Relaxed point defects in Ca3Te4Sn2 (R-3m)

Each is one defect in a periodic cell, named by the atoms that it adds and removes. Nearby atoms may have rearranged, and its site needn't be the most stable one. Unless it was free, the lattice is the bulk crystal's, which may come from another functional.

One Ca vacancy (Ca20Sn14Te28), relaxed in r2SCAN:
62
Lattice="11.6588 -4.0387 0 -9.3271 -8.0775 0 -11.6588 -9.4237 -16.8053" pbc="T T T"
Ca -16.325 -17.501 -16.777
Ca -11.654 -17.491 -16.778
Ca -7.006 -17.502 -16.779
Ca -9.32 -13.472 -16.779
Ca -4.625 -13.488 -16.72
Ca -0.042 -13.486 -16.719
Ca -13.991 -13.416 -16.72
Te -18.655 -16.164 -14.978
Te -13.998 -16.153 -14.979
Te -9.327 -16.156 -14.968
Te -4.735 -16.201 -15.045
Te -11.584 -12.156 -15.047
Te -6.992 -12.112 -14.979
Te -2.339 -12.033 -15.047
Ca -6.919 -14.832 -13.224
Ca -16.286 -14.741 -13.218
Ca -11.676 -14.733 -13.228
Ca -9.405 -10.773 -13.219
Ca -4.628 -10.834 -13.221
Ca -0.062 -10.829 -13.226
Te -4.41 -13.615 -11.653
Te -0.267 -13.611 -11.652
Te -13.977 -13.162 -11.654
Te -7.03 -17.544 -11.571
Te -9.276 -13.47 -11.569
Te -6.998 -9.424 -11.596
Te -2.353 -9.376 -11.571
Sn -13.981 -13.469 -8.969
Sn -4.672 -13.458 -8.969
Sn 0.008 -13.453 -8.968
Sn -6.993 -9.423 -8.861
Sn -9.351 -13.455 -8.833
Sn -2.321 -9.45 -8.835
Sn 2.353 -9.404 -8.835
Sn -2.337 -12.161 -7.966
Sn -11.691 -12.087 -7.966
Sn -6.998 -12.123 -7.965
Sn -9.332 -8.071 -7.965
Sn -4.654 -8.075 -7.97
Sn 4.707 -8.059 -7.971
Sn 0.002 -8.077 -7.948
Te -6.97 -12.118 -5.227
Te -2.333 -12.122 -5.225
Te -9.342 -8.097 -5.225
Te -4.675 -8.054 -5.232
Te 0 -8.077 -5.206
Te 4.666 -8.076 -5.23
Te -2.332 -4.036 -5.225
Ca -9.319 -10.781 -3.557
Ca -4.655 -10.758 -3.56
Ca -0.005 -10.768 -3.558
Ca -7.005 -6.727 -3.561
Ca -2.333 -6.73 -3.561
Ca 2.335 -6.733 -3.56
Ca 6.994 -6.736 -3.558
Te -6.992 -9.413 -1.796
Te -2.343 -9.424 -1.79
Te 2.334 -9.43 -1.798
Te -4.66 -5.395 -1.792
Te -0.006 -5.386 -1.798
Te 4.668 -5.374 -1.8
Te 9.329 -5.387 -1.794
